Relaxed structures: I-42d SiO2(101) on Fdd2 PdF4(100)

4 cells of SiO2(101) on 3 of PdF4(100), with [010] along [010]; the film is strained by −3.4% and −4.6% in the plane and +0.9% along its normal. The learned potential PET-MAD placed the film on the substrate, for up to three pairs of terminations. DFT then relaxed up to 6 Å on each side of the interface, with the rest of the substrate held and the rest of the film rigid, and the same atoms of each slab alone.

The interface (120 F, 80 O, 30 Pd and 40 Si atoms), relaxed in r2SCAN+rVV10:
270
Lattice="8.1213 4.8072 0 -8.3288 4.8072 0 0 0 57.6" pbc="T T F"
F -2.057 1.442 6.704
F -4.903 6.25 6.704
F 0.581 6.25 6.704
F -6.245 3.71 7.046
F -0.762 3.71 7.046
F 4.721 3.71 7.046
Pd -1.21 2.283 8.112
Pd -4.056 7.09 8.112
Pd 1.428 7.09 8.112
F -2.762 3.004 8.784
F 2.721 3.004 8.784
F -0.124 7.811 8.784
F -4.275 5.419 9.209
F 1.208 5.419 9.209
F 6.691 5.419 9.209
F -7.002 5.405 9.368
F -1.519 5.405 9.368
F 3.965 5.405 9.368
F -0.095 3.046 9.562
F -2.941 7.854 9.562
F 2.543 7.854 9.562
Pd -5.63 4.822 10.462
Pd -0.147 4.822 10.462
Pd 5.337 4.822 10.462
F -2.735 1.612 11.39
F -5.58 6.419 11.39
F -0.097 6.419 11.39
F -4.146 4.039 11.569
F 1.338 4.039 11.569
F 6.821 4.039 11.569
F 0.018 1.573 11.722
F -6.897 4.036 11.71
F -1.414 4.036 11.71
F 4.07 4.036 11.71
F -2.827 6.381 11.722
F 2.656 6.381 11.722
Pd -0.042 0.071 12.783
Pd -2.888 4.879 12.783
Pd 2.596 4.879 12.783
F -2.861 3.173 13.843
F 2.622 3.173 13.843
F -4.251 5.545 13.844
F 1.232 5.545 13.844
F 6.716 5.545 13.844
F -0.223 7.98 13.843
F -0.086 3.142 13.996
F -7.026 5.576 13.997
F -1.543 5.576 13.997
F 3.941 5.576 13.997
F -2.932 7.949 13.996
F 2.551 7.949 13.996
Pd -4.207 2.475 15.058
Pd 1.277 2.475 15.058
Pd -1.569 7.282 15.058
F -2.724 1.631 16.118
F -4.136 3.991 16.119
F 1.348 3.991 16.119
F -5.569 6.439 16.118
F -0.086 6.439 16.118
F -1.498 8.798 16.119
F 0.018 1.631 16.272
F -6.877 3.991 16.271
F -1.394 3.991 16.271
F 4.09 3.991 16.271
F -2.828 6.439 16.272
F 2.656 6.439 16.272
Pd -1.465 2.475 17.332
Pd 4.018 2.475 17.332
Pd 1.173 7.282 17.332
F -2.828 3.142 18.394
F 2.655 3.142 18.394
F -4.284 5.576 18.393
F 1.199 5.576 18.393
F 6.683 5.576 18.393
F -0.19 7.949 18.394
F -0.12 3.173 18.547
F -6.993 5.545 18.546
F -1.509 5.545 18.546
F 3.974 5.545 18.546
F -2.965 7.98 18.547
F 2.518 7.98 18.547
Pd -5.629 4.879 19.608
Pd -0.146 4.879 19.608
Pd 5.337 4.879 19.608
F -2.713 1.587 20.669
F -4.147 4.035 20.668
F 1.337 4.035 20.668
F -5.558 6.395 20.669
F -0.075 6.394 20.669
F -1.509 8.842 20.668
F 0.029 1.587 20.821
F -6.888 4.035 20.822
F -1.405 4.035 20.822
F 4.078 4.035 20.822
F -2.817 6.395 20.821
F 2.667 6.395 20.821
Pd -0.042 0.071 21.882
Pd -2.888 4.879 21.882
Pd 2.596 4.879 21.882
F -2.861 3.173 22.943
F 2.622 3.173 22.943
F -4.251 5.545 22.944
F 1.232 5.545 22.944
F 6.716 5.545 22.944
F -0.223 7.98 22.943
F -0.086 3.142 23.096
F -7.026 5.576 23.097
F -1.543 5.576 23.097
F 3.941 5.576 23.097
F -2.932 7.949 23.096
F 2.551 7.949 23.096
Pd -1.567 7.294 24.147
Pd -4.201 2.466 24.161
Pd 1.265 2.49 24.16
F 2.732 1.639 25.173
F -4.092 3.956 25.235
F 1.36 3.998 25.216
F -0.066 6.54 25.223
F -1.481 8.804 25.204
F -2.721 1.632 25.29
F -2.854 6.407 25.28
F -1.392 3.912 25.366
F 2.659 6.423 25.376
F 0.021 1.685 25.45
F -6.715 4.067 25.492
F 4.136 3.996 25.56
Pd -4.309 7.165 26.419
Pd -1.455 2.474 26.532
Pd 1.222 7.307 26.467
F -4.609 5.361 27.172
F -1.79 5.253 27.42
F 0.981 5.646 27.48
F -0.074 8.099 27.525
F 2.68 2.929 27.561
F -2.947 2.952 27.644
F 6.755 5.559 27.592
F -2.85 7.707 27.569
F -0.141 3.221 27.804
F 2.603 7.605 27.802
F 4.032 5.18 28.253
Pd -4.315 4.152 28.715
Pd -0.447 5.032 28.732
Pd 5.654 4.432 28.799
F -5.809 4.836 29.545
F -0.929 6.681 29.497
F -3.409 5.49 29.619
F -1.495 4.063 29.928
O -4.027 2.831 30.062
F 4.535 3.153 30.15
O 0.884 5.008 30.132
F 5.858 5.683 30.14
F 0.254 0.47 30.206
Si -3.798 2.965 31.662
Si 0.413 5.224 31.676
Si 0.383 0.507 31.77
Si 4.519 2.97 31.768
O -0.834 6.162 32.142
O -3.99 6.269 32.242
O -2.384 8.296 32.249
O 1.77 1.162 32.253
O -2.401 3.523 32.255
O -4.978 3.844 32.329
O 3.306 3.853 32.298
O 4.249 6.281 32.289
O 0.159 8.617 32.343
O -0.828 1.365 32.382
O 0.21 3.776 32.358
O 1.667 5.919 32.429
Si -1.041 2.896 32.832
Si -5.187 5.347 32.814
Si -1.015 7.619 32.789
Si 3.091 5.35 32.864
O -1.032 2.931 34.448
O -5.156 5.369 34.434
O -1.074 7.6 34.408
O 3.169 5.303 34.473
Si -1.395 2.511 35.932
Si -5.553 4.925 35.918
Si 2.675 4.914 35.935
Si -1.492 7.31 35.922
O 2.284 3.356 36.023
O -1.875 5.753 36.035
O 6.355 5.754 36.029
O 2.179 8.17 36.018
O 1.508 0.944 36.478
O -2.656 3.348 36.478
O 5.569 3.348 36.478
O 1.404 5.751 36.478
O -0.178 2.857 36.941
O -4.342 5.26 36.941
O 3.883 5.26 36.941
O -0.282 7.664 36.941
Si 1.378 2.46 37.009
Si -2.786 4.864 37.009
Si 5.439 4.864 37.009
Si 1.274 7.267 37.009
O 1.881 2.674 38.525
O -2.283 5.077 38.525
O 5.942 5.077 38.525
O 1.778 7.481 38.525
Si 1.453 2.333 40.04
Si -2.711 4.737 40.04
Si 5.514 4.737 40.04
Si 1.349 7.14 40.04
O 1.052 0.778 40.107
O -3.112 3.182 40.107
O 5.113 3.182 40.107
O 0.949 5.585 40.107
O 0.187 3.176 40.575
O -3.977 5.579 40.575
O 4.248 5.579 40.575
O 0.083 7.983 40.575
O 2.666 2.685 41.039
O -1.499 5.088 41.039
O 6.726 5.088 41.039
O 2.562 7.492 41.039
Si 0.057 4.692 41.106
Si -4.107 7.095 41.106
Si 4.118 7.095 41.106
Si -0.047 9.499 41.106
O -3.5 2.501 42.622
O -7.665 4.905 42.622
O 0.561 4.905 42.622
O -3.604 7.309 42.622
Si 0.132 4.565 44.138
Si -4.032 6.968 44.138
Si 4.193 6.968 44.138
Si 0.029 9.372 44.138
O -0.269 3.01 44.205
O -4.433 5.413 44.205
O 3.792 5.413 44.205
O -0.372 7.817 44.205
O -1.03 0.6 44.673
O -5.194 3.004 44.673
O 3.031 3.004 44.673
O -1.134 5.407 44.673
O -2.716 2.513 45.136
O -6.88 4.916 45.136
O 1.345 4.916 45.136
O -2.819 7.32 45.136
Si -1.16 2.116 45.204
Si -5.324 4.52 45.204
Si 2.901 4.52 45.204
Si -1.264 6.923 45.204
O -0.649 2.3 46.742
O -4.827 4.711 46.723
O 3.412 4.704 46.742
O -0.766 7.115 46.723
Si -1.235 2.091 48.233
Si -5.198 4.258 48.232
Si 2.825 4.494 48.233
Si -1.138 6.662 48.232
O -1.651 5.161 48.284
O 2.41 7.565 48.284
O 2.608 2.862 48.363
O 6.668 5.266 48.363
O -6.576 5.149 48.646
O -2.515 7.552 48.646
Si 1.481 1.861 48.748
O -2.528 2.83 48.707
Si 5.542 4.264 48.748
O 1.532 5.233 48.707
O 0.07 2.362 49.203
O -4.088 4.782 49.244
O 4.131 4.766 49.203
O -0.027 7.185 49.244
Si -2.513 4.347 49.477
Si 1.548 6.75 49.477
O -1.889 4.398 50.875
O 2.172 6.801 50.875

The strained slab of I-42d SiO2(101) alone (80 O and 40 Si atoms), relaxed in r2SCAN+rVV10:
120
Lattice="8.1213 4.8072 0 -8.3288 4.8072 0 0 0 33.6" pbc="T T F"
O 1 6.508 6.844
O -3.386 3.607 6.885
O -1.297 5.188 7.405
Si -0.324 6.383 7.832
Si -2.067 3.852 7.854
O -1.027 2.627 8.016
O 3.01 4.995 8.045
O -5.209 5.354 8.039
O -1.162 7.755 8.018
Si 1.981 6.24 8.149
Si -4.375 3.969 8.168
O 2.772 7.574 8.572
O 0.657 6.003 9.124
O 1.363 2.289 9.171
O -3.053 4.108 9.168
O 5.428 4.677 9.17
O -0.236 0.372 9.301
Si -0.22 1.987 9.273
Si 3.85 4.371 9.291
Si -5.54 6.344 9.288
Si -1.465 8.741 9.274
O 3.832 2.762 9.354
O -0.859 2.712 10.572
O 3.199 5.127 10.575
O -5.32 5.384 10.569
O -1.238 7.811 10.571
Si -1.398 2.506 12.079
Si -5.58 4.926 12.083
Si 2.661 4.908 12.084
Si -1.517 7.333 12.077
O 2.265 3.351 12.158
O -1.893 5.771 12.154
O 6.323 5.756 12.158
O 2.171 8.169 12.153
O 1.493 0.953 12.62
O -2.671 3.357 12.62
O 5.554 3.357 12.62
O 1.389 5.761 12.62
O -0.193 2.866 13.084
O -4.357 5.269 13.084
O 3.868 5.27 13.084
O -0.297 7.673 13.084
Si 1.363 2.469 13.151
Si -2.801 4.873 13.151
Si 5.424 4.873 13.151
Si 1.259 7.277 13.151
O 1.867 2.683 14.667
O -2.298 5.086 14.667
O 5.927 5.086 14.667
O 1.763 7.49 14.667
O 1.037 0.787 16.249
Si 1.438 2.342 16.183
O -3.127 3.191 16.249
O 5.098 3.191 16.249
Si -2.726 4.746 16.183
Si 5.499 4.746 16.183
O 0.934 5.595 16.249
Si 1.334 7.15 16.183
O 0.172 3.185 16.718
O -3.992 5.588 16.718
O 4.233 5.589 16.718
O 0.069 7.992 16.718
O 2.651 2.694 17.181
Si 0.042 4.701 17.249
O -1.514 5.097 17.181
O 6.711 5.097 17.181
Si -4.122 7.104 17.249
Si 4.103 7.104 17.249
O 2.547 7.501 17.181
Si -0.061 9.508 17.249
O -3.515 2.51 18.765
O -7.679 4.914 18.765
O 0.546 4.914 18.765
O -3.619 7.318 18.765
O -0.283 3.019 20.347
Si 0.117 4.574 20.28
O -4.448 5.423 20.347
O 3.777 5.423 20.347
Si -4.047 6.978 20.28
Si 4.178 6.978 20.28
O -0.387 7.826 20.347
Si 0.014 9.381 20.28
O -1.045 0.609 20.815
O -5.209 3.013 20.815
O 3.016 3.013 20.815
O -1.149 5.416 20.815
Si -1.175 2.125 21.346
O -2.731 2.522 21.279
Si -5.339 4.529 21.346
Si 2.886 4.529 21.346
O -6.895 4.925 21.279
O 1.33 4.925 21.279
Si -1.279 6.932 21.346
O -2.834 7.329 21.279
O -0.664 2.309 22.885
O -4.842 4.721 22.866
O 3.397 4.713 22.885
O -0.781 7.124 22.866
Si -1.25 2.1 24.375
Si -5.213 4.267 24.374
Si 2.811 4.503 24.375
O -1.665 5.17 24.426
Si -1.153 6.671 24.374
O 2.395 7.574 24.426
O 2.593 2.872 24.506
O 6.653 5.275 24.506
O -2.543 2.839 24.849
O -6.591 5.158 24.789
O 1.518 5.242 24.849
O -2.53 7.561 24.789
Si 1.466 1.87 24.891
Si 5.527 4.274 24.891
O 0.055 2.372 25.345
O 4.116 4.775 25.345
O -4.103 4.791 25.386
O -0.042 7.194 25.386
Si -2.528 4.356 25.619
Si 1.533 6.76 25.619
O -1.904 4.407 27.018
O 2.157 6.811 27.018

The interface (120 F, 80 O, 30 Pd and 40 Si atoms), relaxed in r2SCAN+rVV10:
270
Lattice="8.1213 4.8072 0 -8.3288 4.8072 0 0 0 60.48" pbc="T T F"
F -2.057 1.442 7.679
F -4.903 6.25 7.679
F 0.581 6.25 7.679
F -6.245 3.71 8.021
F -0.762 3.71 8.021
F 4.721 3.71 8.021
Pd -1.21 2.283 9.087
Pd -4.056 7.09 9.087
Pd 1.428 7.09 9.087
F -2.762 3.004 9.759
F 2.721 3.004 9.759
F -0.124 7.811 9.759
F -4.275 5.419 10.184
F 1.208 5.419 10.184
F 6.691 5.419 10.184
F -7.002 5.405 10.342
F -1.519 5.405 10.342
F 3.965 5.405 10.342
F -0.095 3.046 10.537
F -2.941 7.854 10.537
F 2.543 7.854 10.537
Pd -5.63 4.822 11.436
Pd -0.147 4.822 11.436
Pd 5.337 4.822 11.436
F -2.735 1.612 12.364
F -5.58 6.419 12.364
F -0.097 6.419 12.364
F -4.146 4.039 12.544
F 1.338 4.039 12.544
F 6.821 4.039 12.544
F 0.018 1.573 12.696
F -6.897 4.036 12.685
F -1.414 4.036 12.685
F 4.07 4.036 12.685
F -2.827 6.381 12.696
F 2.656 6.381 12.696
Pd -0.042 0.071 13.757
Pd -2.888 4.879 13.757
Pd 2.596 4.879 13.757
F -2.861 3.173 14.818
F 2.622 3.173 14.818
F -4.251 5.545 14.819
F 1.232 5.545 14.819
F 6.716 5.545 14.819
F -0.223 7.98 14.818
F -0.086 3.142 14.971
F -7.026 5.576 14.972
F -1.543 5.576 14.972
F 3.941 5.576 14.972
F -2.932 7.949 14.971
F 2.551 7.949 14.971
Pd -4.207 2.475 16.032
Pd 1.277 2.475 16.032
Pd -1.569 7.282 16.032
F -2.724 1.631 17.093
F -4.136 3.991 17.094
F 1.348 3.991 17.094
F -5.569 6.439 17.093
F -0.086 6.439 17.093
F -1.498 8.798 17.094
F 0.018 1.631 17.247
F -6.877 3.991 17.245
F -1.394 3.991 17.245
F 4.09 3.991 17.245
F -2.828 6.439 17.247
F 2.656 6.439 17.247
Pd -1.465 2.475 18.307
Pd 4.018 2.475 18.307
Pd 1.173 7.282 18.307
F -2.828 3.142 19.369
F 2.655 3.142 19.369
F -4.284 5.576 19.368
F 1.199 5.576 19.368
F 6.683 5.576 19.368
F -0.19 7.949 19.369
F -0.12 3.173 19.522
F -6.993 5.545 19.521
F -1.509 5.545 19.521
F 3.974 5.545 19.521
F -2.965 7.98 19.522
F 2.518 7.98 19.522
Pd -5.629 4.879 20.582
Pd -0.146 4.879 20.582
Pd 5.337 4.879 20.582
F -2.713 1.587 21.644
F -4.147 4.035 21.643
F 1.337 4.035 21.643
F -5.558 6.395 21.644
F -0.075 6.394 21.644
F -1.509 8.842 21.643
F 0.029 1.587 21.795
F -6.888 4.035 21.797
F -1.405 4.035 21.797
F 4.078 4.035 21.797
F -2.817 6.395 21.795
F 2.667 6.395 21.795
Pd -0.042 0.071 22.857
Pd -2.888 4.879 22.857
Pd 2.596 4.879 22.857
F -2.861 3.173 23.918
F 2.622 3.173 23.918
F -4.251 5.545 23.919
F 1.232 5.545 23.919
F 6.716 5.545 23.919
F -0.223 7.98 23.918
F -0.086 3.142 24.07
F -7.026 5.576 24.072
F -1.543 5.576 24.072
F 3.941 5.576 24.072
F -2.932 7.949 24.07
F 2.551 7.949 24.07
Pd -4.218 2.484 25.115
Pd 1.274 2.486 25.139
Pd -1.591 7.295 25.167
F -4.118 4.038 26.108
F 1.346 4.025 26.149
F 2.761 1.651 26.248
F -2.679 1.771 26.177
F 4.077 3.929 26.213
F -1.311 4.118 26.218
F 2.494 6.43 26.154
F -1.534 8.813 26.216
F 1.17 8.738 26.292
F -0.025 1.706 26.398
F -0.211 6.457 26.374
F -2.836 6.51 26.454
Pd -1.445 2.692 27.388
Pd 1.181 7.284 27.429
Pd 3.972 2.582 27.467
F 3.84 5.706 27.979
F -5.322 3.215 28.171
F 2.516 3.259 28.36
F -2.708 3.79 28.405
F -1.599 1.183 28.647
F -0.015 3.319 28.565
F 0.031 8.132 28.596
F 5.168 3.516 28.763
F 1.318 5.708 28.782
F -1.261 5.768 28.832
F -4.735 5.877 28.804
Pd 4.817 5.346 29.534
Pd -4.338 4.136 29.583
Pd -0.009 4.836 29.89
F -3.707 2.348 30.282
F 3.332 4.63 30.392
F -5.868 4.445 30.577
F -3.456 5.06 30.942
O 1.251 3.684 30.985
F -1.411 3.92 31.039
F -0.199 6.2 31.134
O 5.842 5.103 31.167
F 2.197 6.791 31.276
Si 1.22 3.653 32.609
Si 5.314 5.719 32.556
O -2.739 2.551 32.717
Si -1.637 3.68 32.667
Si 2.358 6.267 32.735
O 3.761 5.484 32.935
O -0.225 3.067 33.094
O 1.254 5.181 33.166
O 2.277 2.778 33.493
O -1.982 4.983 33.546
O 6.268 5.058 33.678
O 2.202 7.557 33.684
Si 2.4 2.798 35.113
Si -1.79 5.191 35.156
Si 6.398 5.193 35.266
Si 2.255 7.625 35.284
O -0.593 6.196 35.547
O 3.595 3.766 35.607
O -0.478 1.315 35.683
O -4.616 3.722 35.722
O -5.678 6.133 35.726
O 1.076 3.387 35.843
O -1.523 3.747 35.825
O -3.103 5.826 35.842
O 5.076 5.875 35.903
O 2.445 6.148 35.909
O 0.913 8.277 35.897
O -1.722 8.546 35.915
Si -0.334 2.782 36.316
Si -4.508 5.206 36.316
Si 3.676 5.204 36.324
Si -0.488 7.609 36.319
O -0.388 2.669 37.928
O -4.553 5.073 37.928
O 3.673 5.073 37.928
O -0.492 7.477 37.928
Si -0.892 2.458 39.443
Si -5.057 4.861 39.443
Si 3.168 4.861 39.443
Si -0.996 7.265 39.443
O -2.449 2.854 39.51
O -6.613 5.258 39.51
O 1.612 5.258 39.51
O -2.552 7.661 39.51
O -0.763 0.942 39.978
O -4.927 3.346 39.978
O 3.298 3.346 39.978
O -0.867 5.75 39.978
O -0.001 3.352 40.441
O -4.165 5.755 40.441
O 4.06 5.755 40.441
O -0.105 8.159 40.441
Si -3.661 2.503 40.509
Si -7.825 4.906 40.509
Si 0.4 4.906 40.509
Si -3.764 7.31 40.509
O -3.232 2.841 42.025
O -7.396 5.245 42.025
O 0.829 5.245 42.025
O -3.335 7.649 42.025
Si -3.736 2.63 43.54
Si -7.9 5.033 43.54
Si 0.325 5.033 43.54
Si -3.84 7.437 43.54
O 2.933 3.026 43.607
O -1.231 5.43 43.607
O 6.994 5.43 43.607
O 2.829 7.833 43.607
O 0.454 3.518 44.075
O -3.71 5.922 44.075
O 4.515 5.922 44.075
O 0.35 8.325 44.075
O 1.32 1.12 44.539
O -2.845 3.524 44.539
O 5.38 3.524 44.539
O 1.216 5.927 44.539
Si 1.721 2.675 44.607
Si -2.444 5.079 44.607
Si 5.781 5.079 44.607
Si 1.617 7.482 44.607
O 2.15 3.014 46.122
O -2.015 5.417 46.122
O 6.21 5.417 46.122
O 2.046 7.821 46.122
Si 1.537 2.594 47.559
Si 5.598 4.997 47.559
Si -2.501 5.077 47.611
Si 1.56 7.481 47.611
O -0.032 2.87 47.704
O 4.029 5.274 47.704
O -4.044 5.494 47.69
O 0.016 7.897 47.69
O 1.763 1.044 47.915
O 5.824 3.447 47.915
O -2.467 3.501 47.973
O 1.594 5.905 47.973
Si -5.302 5.114 48.597
Si -1.241 7.518 48.597
Si -1.291 2.68 48.709
O -5.645 3.537 48.658
Si 2.77 5.084 48.709
O -1.585 5.941 48.658
O -1.726 1.043 48.763
O 2.335 3.446 48.763
O -5.008 5.837 50.054
O -0.947 8.24 50.054
O -1.088 3.232 50.18
O 2.973 5.636 50.18
Si 2.386 2.211 50.624
Si 6.447 4.614 50.624
O 0.898 1.713 50.677
O 4.959 4.117 50.677
O -1.321 1.083 51.466
Si -0.392 2.46 51.486
O 2.74 3.487 51.466
Si 3.669 4.864 51.486
O -0.069 3.201 52.77
O 3.992 5.605 52.77

The strained slab of I-42d SiO2(101) alone (80 O and 40 Si atoms), relaxed in r2SCAN+rVV10:
120
Lattice="8.1213 4.8072 0 -8.3288 4.8072 0 0 0 35.84" pbc="T T F"
O 5.604 5.832 7.08
O 1.938 5.023 7.804
Si 5.411 5.99 8.572
O -0.137 3.369 8.666
Si 1.359 3.931 8.889
Si 2.453 5.952 9.111
O -2.688 2.798 9.18
O 3.985 5.583 9.324
O 2.274 2.751 9.549
Si -1.469 3.7 9.47
O 6.505 5.31 9.639
O 2.217 7.501 9.596
O -1.753 5.268 9.784
O 1.431 5.055 10.085
Si 2.68 2.851 11.129
Si 6.65 5.163 11.203
Si 2.504 7.738 11.189
O -1.024 3.642 11.354
Si -1.41 5.31 11.371
O -5.124 6.203 11.517
O -4.329 3.827 11.569
O 3.829 3.883 11.569
O -1.405 8.431 11.607
O -0.182 1.201 11.755
O -0.164 6.15 11.853
O 2.811 6.324 11.864
O 1.22 8.361 11.971
O 1.444 3.191 12.138
O 5.44 5.798 12.089
Si 3.928 5.296 12.34
O -2.636 5.63 12.33
Si -0.035 2.663 12.36
Si -4.205 5.222 12.356
Si -0.195 7.69 12.355
O -0.408 2.811 13.915
O -4.572 5.214 13.915
O 3.653 5.214 13.915
O -0.512 7.618 13.915
Si -0.912 2.599 15.43
Si -5.077 5.003 15.43
Si 3.148 5.003 15.43
Si -1.016 7.406 15.43
O -2.469 2.996 15.497
O -6.633 5.399 15.497
O 1.592 5.399 15.497
O -2.572 7.803 15.497
O -0.783 1.084 15.965
O -4.947 3.487 15.965
O 3.278 3.487 15.965
O -0.887 5.891 15.965
O -0.021 3.493 16.428
O -4.185 5.897 16.428
O 4.04 5.897 16.428
O -0.125 8.3 16.428
Si -3.681 2.644 16.496
Si -7.845 5.048 16.496
Si 0.38 5.048 16.496
Si -3.784 7.451 16.496
O 0.913 0.579 18.012
O -3.252 2.983 18.012
O 4.973 2.983 18.012
O 0.809 5.387 18.012
Si 0.408 0.368 19.527
Si -3.756 2.771 19.527
Si 4.469 2.771 19.527
Si 0.305 5.175 19.527
O -1.148 0.764 19.594
O -5.312 3.168 19.594
O 2.913 3.168 19.594
O -1.251 5.571 19.594
O 0.434 3.66 20.062
O -3.73 6.063 20.062
O 4.495 6.063 20.062
O 0.33 8.467 20.062
O 1.3 1.262 20.526
O -2.865 3.665 20.526
O 5.361 3.665 20.526
O 1.196 6.069 20.526
Si 1.701 2.816 20.594
Si -2.464 5.22 20.594
Si 5.761 5.22 20.594
Si 1.597 7.624 20.594
O 2.13 3.155 22.11
O -2.034 5.559 22.11
O 6.191 5.559 22.11
O 2.026 7.962 22.11
Si 1.517 2.735 23.546
Si 5.578 5.139 23.546
Si -2.521 5.219 23.598
Si 1.54 7.622 23.598
O -0.052 3.012 23.692
O 4.009 5.415 23.692
O -4.064 5.635 23.677
O -0.004 8.039 23.677
O 1.743 1.185 23.903
O 5.804 3.589 23.903
O -2.487 3.643 23.96
O 1.574 6.046 23.96
O -5.665 3.679 24.645
Si -5.322 5.255 24.584
O -1.605 6.082 24.645
Si -1.261 7.659 24.584
O -1.746 1.184 24.75
Si -1.311 2.821 24.696
O 2.315 3.588 24.75
Si 2.75 5.225 24.696
O -5.028 5.978 26.041
O -0.967 8.382 26.041
O -1.108 3.374 26.167
O 2.953 5.778 26.167
Si 2.366 2.352 26.611
Si 6.427 4.756 26.611
O 0.878 1.855 26.664
O 4.939 4.258 26.664
O -1.341 1.225 27.453
Si -0.412 2.602 27.473
O 2.72 3.628 27.453
Si 3.649 5.005 27.473
O -0.089 3.342 28.757
O 3.972 5.746 28.757
